Relaxed structures: P-4m2 AlInP2(100) [zincblende (110)] on P42/mnm SnO2(110)

3 cells of AlInP2(100) on 3 of SnO2(110), with [011] along [1-10]; the film is strained by −2.0% and −3.4% in the plane and +2.2% along its normal. The learned potential PET-MAD placed the film on the substrate, for up to three pairs of terminations. DFT then relaxed up to 6 Å on each side of the interface, with the rest of the substrate held and the rest of the film rigid, and the same atoms of each slab alone.

The interface (15 Al, 15 In, 72 O, 30 P and 36 Sn atoms), relaxed in r2SCAN+rVV10:
168
Lattice="0 6.7203 0 -9.6145 0 0 0 0 53.76" pbc="T T F"
O -6.411 0 7.192
O -3.206 0 7.192
O -0.001 0 7.192
O -8.012 2.111 8.365
O -4.807 2.111 8.365
O -1.602 2.111 8.365
O -8.013 4.6 8.363
O -4.808 4.6 8.363
O -1.603 4.6 8.363
Sn -8.012 6.716 8.357
Sn -4.808 6.716 8.357
Sn -1.603 6.716 8.357
Sn -6.411 3.356 8.628
Sn -3.206 3.356 8.628
Sn -0.001 3.356 8.628
O -9.613 6.716 9.805
O -6.408 6.716 9.805
O -3.203 6.716 9.805
O -6.41 3.359 10.621
O -3.205 3.359 10.621
O -0.001 3.359 10.621
O -8.012 1.313 11.898
O -4.807 1.313 11.898
O -1.602 1.313 11.898
Sn -8.012 3.358 11.941
Sn -4.808 3.358 11.941
Sn -1.603 3.358 11.941
O -8.012 5.403 11.899
O -4.807 5.403 11.899
O -1.603 5.403 11.899
Sn -6.41 6.718 11.851
Sn -3.205 6.718 11.851
Sn 0 6.718 11.851
O -6.41 3.36 13.197
O -3.205 3.36 13.197
O 0 3.36 13.197
O -6.41 0 13.945
O -3.205 0 13.945
O 0 0 13.945
Sn -8.012 0 15.251
Sn -4.807 0 15.251
Sn -1.602 0 15.251
O -8.012 2.054 15.251
O -4.807 2.054 15.251
O -1.602 2.054 15.251
Sn -6.41 3.36 15.251
Sn -3.205 3.36 15.251
Sn 0 3.36 15.251
O -8.012 4.666 15.251
O -4.807 4.666 15.251
O -1.602 4.666 15.251
O -6.41 0 16.558
O -3.205 0 16.558
O 0 0 16.558
O -6.41 3.36 17.305
O -3.205 3.36 17.305
O 0 3.36 17.305
Sn -6.41 0 18.612
Sn -3.205 0 18.612
Sn 0 0 18.612
O -8.012 1.306 18.612
O -4.807 1.306 18.612
O -1.602 1.306 18.612
Sn -8.012 3.36 18.612
Sn -4.807 3.36 18.612
Sn -1.602 3.36 18.612
O -8.012 5.414 18.612
O -4.807 5.414 18.612
O -1.602 5.414 18.612
O -6.41 3.36 19.918
O -3.205 3.36 19.918
O 0 3.36 19.918
O -6.41 0 20.666
O -3.205 0 20.666
O 0 0 20.666
Sn -6.421 3.356 21.95
Sn -3.196 3.357 21.929
O -1.605 4.669 21.939
Sn -4.81 0.002 22.01
Sn -1.603 0.004 21.965
O -8.028 2.059 21.988
O -4.81 2.062 21.977
O -1.59 2.058 21.951
Sn -0.006 3.374 21.955
O -8.012 4.663 21.957
O -4.812 4.659 22.006
Sn -8.003 6.719 21.993
O -6.412 0.015 23.329
O -3.185 0.019 23.29
O -0.005 6.676 23.273
O -6.46 3.351 24.004
O -3.152 3.362 23.954
O -0.049 3.424 24.019
Sn -4.792 3.445 25.123
O -8.075 1.313 25.248
O -1.544 1.329 25.237
O -4.763 1.417 25.25
Sn -8.086 3.313 25.295
Sn -1.621 3.383 25.305
O -8.014 5.31 25.259
O -4.74 5.469 25.265
Sn -9.595 6.629 25.32
Sn -3.185 0.101 25.372
O -1.637 5.427 25.372
Sn -6.378 0.062 25.454
O -3.265 3.648 26.531
O -6.398 3.279 26.602
O -0.112 3.097 26.755
P -9.212 6.456 27.909
P -2.829 1.131 27.978
Al -0.523 1.883 28.055
P -6.024 3.946 28.093
Al -6.873 6.204 28.053
Al -3.698 3.312 28.2
In -0.513 5.116 29.893
In -3.707 0.225 30.11
P -6.201 0.291 30.146
P -9.46 2.706 30.142
In -6.977 2.666 30.075
P -2.978 4.559 30.081
P -2.87 1.518 32.107
Al -0.53 1.582 32.118
Al -3.71 3.698 32.147
P -6.063 3.838 32.111
Al -6.962 6.006 32.137
P -9.307 6.118 32.08
P -6.231 0.269 34.163
In -3.735 0.417 34.164
P -9.436 2.509 34.163
In -6.94 2.658 34.164
P -3.026 4.749 34.163
In -0.53 4.898 34.164
Al -0.521 1.525 36.207
P -2.864 1.591 36.207
P -6.069 3.831 36.207
Al -3.725 3.766 36.207
Al -6.93 6.006 36.207
P -9.274 6.071 36.207
P -6.231 0.269 38.25
In -3.735 0.417 38.251
P -9.436 2.509 38.25
In -6.94 2.658 38.251
P -3.026 4.749 38.25
In -0.53 4.898 38.251
Al -0.521 1.525 40.295
P -2.864 1.591 40.294
P -6.069 3.831 40.294
Al -3.725 3.766 40.295
Al -6.93 6.006 40.295
P -9.274 6.071 40.294
In -3.745 0.4 42.303
In -6.95 2.64 42.303
In -0.541 4.88 42.303
P -6.245 0.242 42.353
P -9.449 2.482 42.353
P -3.04 4.722 42.353
Al -0.525 1.51 44.44
P -2.873 1.573 44.366
Al -3.73 3.75 44.44
P -6.078 3.813 44.366
Al -6.935 5.99 44.44
P -9.283 6.053 44.366
In -3.979 0.077 46.001
In -7.183 2.317 46.001
In -0.774 4.558 46.001
P -6.36 0.084 46.592
P -9.564 2.324 46.592
P -3.155 4.564 46.592

The strained slab of P-4m2 AlInP2(100) [zincblende (110)] alone (15 Al, 15 In and 30 P atoms), relaxed in r2SCAN+rVV10:
60
Lattice="0 6.7203 0 -9.6145 0 0 0 0 32" pbc="T T F"
P -2.941 1.515 6.582
P -6.147 3.754 6.582
P -9.35 5.995 6.582
Al -0.744 1.243 7.286
Al -3.949 3.482 7.286
Al -7.152 5.721 7.285
In -3.716 0.459 8.78
In -6.923 2.699 8.78
In -0.51 4.939 8.78
P -6.214 0.309 8.969
P -9.42 2.549 8.969
P -3.007 4.789 8.969
P -2.887 1.595 10.916
P -6.09 3.834 10.915
P -9.295 6.076 10.916
Al -0.537 1.536 10.98
Al -3.741 3.777 10.981
Al -6.946 6.015 10.98
P -6.231 0.294 12.99
In -3.735 0.442 12.991
P -9.436 2.534 12.99
In -6.94 2.683 12.991
P -3.026 4.774 12.99
In -0.53 4.923 12.991
P -2.864 1.616 15.034
Al -0.521 1.55 15.034
Al -3.725 3.791 15.034
P -6.069 3.856 15.034
Al -6.93 6.031 15.034
P -9.274 6.096 15.034
P -6.231 0.294 17.077
In -3.735 0.442 17.078
P -9.436 2.534 17.077
In -6.94 2.683 17.078
P -3.026 4.774 17.077
In -0.53 4.923 17.078
P -2.864 1.616 19.122
Al -0.521 1.55 19.122
Al -3.725 3.791 19.122
P -6.069 3.856 19.122
Al -6.93 6.031 19.122
P -9.274 6.096 19.122
In -3.745 0.424 21.13
In -6.95 2.665 21.13
In -0.541 4.905 21.13
P -6.245 0.267 21.18
P -9.449 2.507 21.18
P -3.04 4.747 21.18
P -2.873 1.598 23.193
P -6.078 3.838 23.193
P -9.283 6.078 23.193
Al -0.525 1.534 23.267
Al -3.73 3.775 23.267
Al -6.935 6.015 23.267
In -3.979 0.102 24.828
In -7.183 2.342 24.828
In -0.774 4.582 24.828
P -6.36 0.109 25.419
P -9.564 2.349 25.419
P -3.155 4.589 25.419

The interface (15 Al, 15 In, 72 O, 30 P and 36 Sn atoms), relaxed in r2SCAN+rVV10:
168
Lattice="0 6.7203 0 -9.6145 0 0 0 0 53.76" pbc="T T F"
O -6.411 0 7.061
O -3.206 0 7.061
O -0.001 0 7.061
O -8.012 2.111 8.234
O -4.807 2.111 8.234
O -1.602 2.111 8.234
O -8.013 4.6 8.232
O -4.808 4.6 8.232
O -1.603 4.6 8.232
Sn -8.012 6.716 8.227
Sn -4.808 6.716 8.227
Sn -1.603 6.716 8.227
Sn -6.411 3.356 8.497
Sn -3.206 3.356 8.497
Sn -0.001 3.356 8.497
O -9.613 6.716 9.674
O -6.408 6.716 9.674
O -3.203 6.716 9.674
O -6.41 3.359 10.49
O -3.205 3.359 10.49
O -0.001 3.359 10.49
Sn -6.41 6.718 11.721
Sn -3.205 6.718 11.721
Sn 0 6.718 11.721
O -8.012 1.313 11.767
O -4.807 1.313 11.767
O -1.602 1.313 11.767
Sn -8.012 3.358 11.81
Sn -4.808 3.358 11.81
Sn -1.603 3.358 11.81
O -8.012 5.403 11.769
O -4.807 5.403 11.769
O -1.603 5.403 11.769
O -6.41 3.36 13.067
O -3.205 3.36 13.067
O 0 3.36 13.067
O -6.41 0 13.814
O -3.205 0 13.814
O 0 0 13.814
Sn -8.012 0 15.121
Sn -4.807 0 15.121
Sn -1.602 0 15.121
O -8.012 2.054 15.121
O -4.807 2.054 15.121
O -1.602 2.054 15.121
Sn -6.41 3.36 15.121
Sn -3.205 3.36 15.121
Sn 0 3.36 15.121
O -8.012 4.666 15.121
O -4.807 4.666 15.121
O -1.602 4.666 15.121
O -6.41 0 16.427
O -3.205 0 16.427
O 0 0 16.427
O -6.41 3.36 17.175
O -3.205 3.36 17.175
O 0 3.36 17.175
Sn -6.41 0 18.481
Sn -3.205 0 18.481
Sn 0 0 18.481
O -8.012 1.306 18.481
O -4.807 1.306 18.481
O -1.602 1.306 18.481
Sn -8.012 3.36 18.481
Sn -4.807 3.36 18.481
Sn -1.602 3.36 18.481
O -8.012 5.414 18.481
O -4.807 5.414 18.481
O -1.602 5.414 18.481
O -6.41 3.36 19.787
O -3.205 3.36 19.787
O 0 3.36 19.787
O -6.41 0 20.535
O -3.205 0 20.535
O 0 0 20.535
Sn -8.009 0.005 21.835
O -8.001 2.057 21.809
O -1.61 2.064 21.841
Sn -9.607 3.36 21.802
Sn -6.414 3.372 21.823
Sn -3.212 3.36 21.838
O -8.014 4.673 21.807
O -4.8 4.667 21.838
Sn -4.805 0.002 21.858
Sn -1.604 0.006 21.857
O -4.813 2.061 21.855
O -1.61 4.665 21.877
O -9.6 0.026 23.149
O -3.204 0.027 23.179
O -6.417 6.7 23.152
O -9.568 3.343 23.816
O -3.24 3.34 23.926
O -6.443 3.403 23.866
O -1.552 1.389 25.136
Sn -1.565 3.422 25.06
O -4.807 5.341 25.107
Sn -9.601 0.077 25.211
O -7.966 1.309 25.208
O -4.888 1.306 25.173
Sn -4.883 3.328 25.199
Sn -8.016 3.382 25.162
O -8.05 5.44 25.21
O -1.546 5.459 25.159
Sn -6.399 6.628 25.215
Sn -3.186 0.058 25.258
O -0.019 3.59 26.366
O -6.478 3.232 26.538
O -3.203 3.27 26.579
P -6.083 6.215 27.91
P -9.363 1.021 28.011
In -3.566 6.369 27.958
In -6.947 1.811 28.126
P -2.926 3.908 28.11
In -0.492 3.371 28.39
Al -6.827 5.168 29.953
Al -0.44 0.337 30.111
P -2.771 0.603 30.118
Al -3.689 2.754 30.078
P -6.008 2.979 30.104
P -9.159 4.902 30.117
P -9.345 1.421 32.113
In -6.862 1.705 32.105
P -2.942 3.751 32.109
P -6.175 6.027 32.093
In -3.685 6.136 32.128
In -0.437 3.808 32.181
Al -0.441 0.523 34.166
P -2.785 0.589 34.165
P -5.99 2.829 34.165
Al -3.646 2.763 34.166
Al -6.851 5.003 34.166
P -9.195 5.069 34.165
P -9.356 1.507 36.209
In -6.86 1.655 36.209
P -2.946 3.747 36.209
In -0.451 3.896 36.209
P -6.151 5.987 36.209
In -3.655 6.136 36.209
Al -0.441 0.523 38.253
P -2.785 0.589 38.253
P -5.99 2.829 38.253
Al -3.646 2.763 38.253
Al -6.851 5.003 38.253
P -9.195 5.069 38.253
P -9.356 1.507 40.296
In -6.86 1.655 40.297
P -2.946 3.747 40.296
In -0.451 3.896 40.297
P -6.151 5.987 40.296
In -3.655 6.136 40.297
Al -0.457 0.509 42.306
Al -3.661 2.749 42.306
Al -6.866 4.989 42.306
P -2.806 0.568 42.372
P -6.011 2.808 42.372
P -9.216 5.048 42.372
P -9.339 1.522 44.317
P -2.929 3.762 44.317
P -6.134 6.002 44.317
In -6.841 1.673 44.509
In -0.431 3.913 44.509
In -3.636 6.153 44.509
Al -0.663 0.218 46.003
Al -3.868 2.458 46.003
Al -7.073 4.698 46.003
P -2.86 0.492 46.706
P -6.065 2.732 46.706
P -9.269 4.972 46.706

The strained slab of P-4m2 AlInP2(100) [zincblende (110)] alone (15 Al, 15 In and 30 P atoms), relaxed in r2SCAN+rVV10:
60
Lattice="0 6.7203 0 -9.6145 0 0 0 0 32" pbc="T T F"
P -9.464 1.361 6.575
P -3.055 3.601 6.575
P -6.26 5.842 6.575
In -7.074 1.367 7.144
In -0.665 3.606 7.144
In -3.869 5.847 7.144
Al -0.422 0.561 8.727
Al -3.627 2.801 8.727
Al -6.832 5.041 8.727
P -2.775 0.616 8.799
P -5.98 2.857 8.799
P -9.185 5.096 8.798
P -9.354 1.517 10.819
P -2.944 3.757 10.82
P -6.149 5.998 10.82
In -6.854 1.676 10.857
In -0.444 3.915 10.857
In -3.649 6.155 10.857
P -2.771 0.626 12.879
Al -0.427 0.56 12.879
Al -3.632 2.801 12.879
P -5.976 2.866 12.879
Al -6.837 5.041 12.879
P -9.181 5.106 12.879
P -9.342 1.544 14.921
In -6.846 1.693 14.923
P -2.932 3.784 14.921
In -0.436 3.933 14.923
P -6.137 6.024 14.921
In -3.641 6.173 14.923
P -2.771 0.626 16.966
Al -0.427 0.56 16.966
Al -3.632 2.801 16.966
P -5.976 2.866 16.966
Al -6.837 5.041 16.966
P -9.181 5.106 16.966
P -9.342 1.544 19.009
In -6.846 1.693 19.01
P -2.932 3.784 19.009
In -0.436 3.933 19.01
P -6.137 6.024 19.009
In -3.641 6.173 19.01
Al -0.442 0.546 21.019
Al -3.647 2.786 21.019
Al -6.852 5.026 21.019
P -2.792 0.605 21.085
P -5.997 2.845 21.085
P -9.201 5.086 21.085
P -9.325 1.559 23.03
P -2.915 3.799 23.03
P -6.12 6.039 23.03
In -6.827 1.71 23.222
In -0.417 3.95 23.222
In -3.622 6.19 23.222
Al -0.649 0.255 24.716
Al -3.854 2.495 24.716
Al -7.059 4.735 24.716
P -2.846 0.529 25.419
P -6.05 2.769 25.419
P -9.255 5.01 25.419
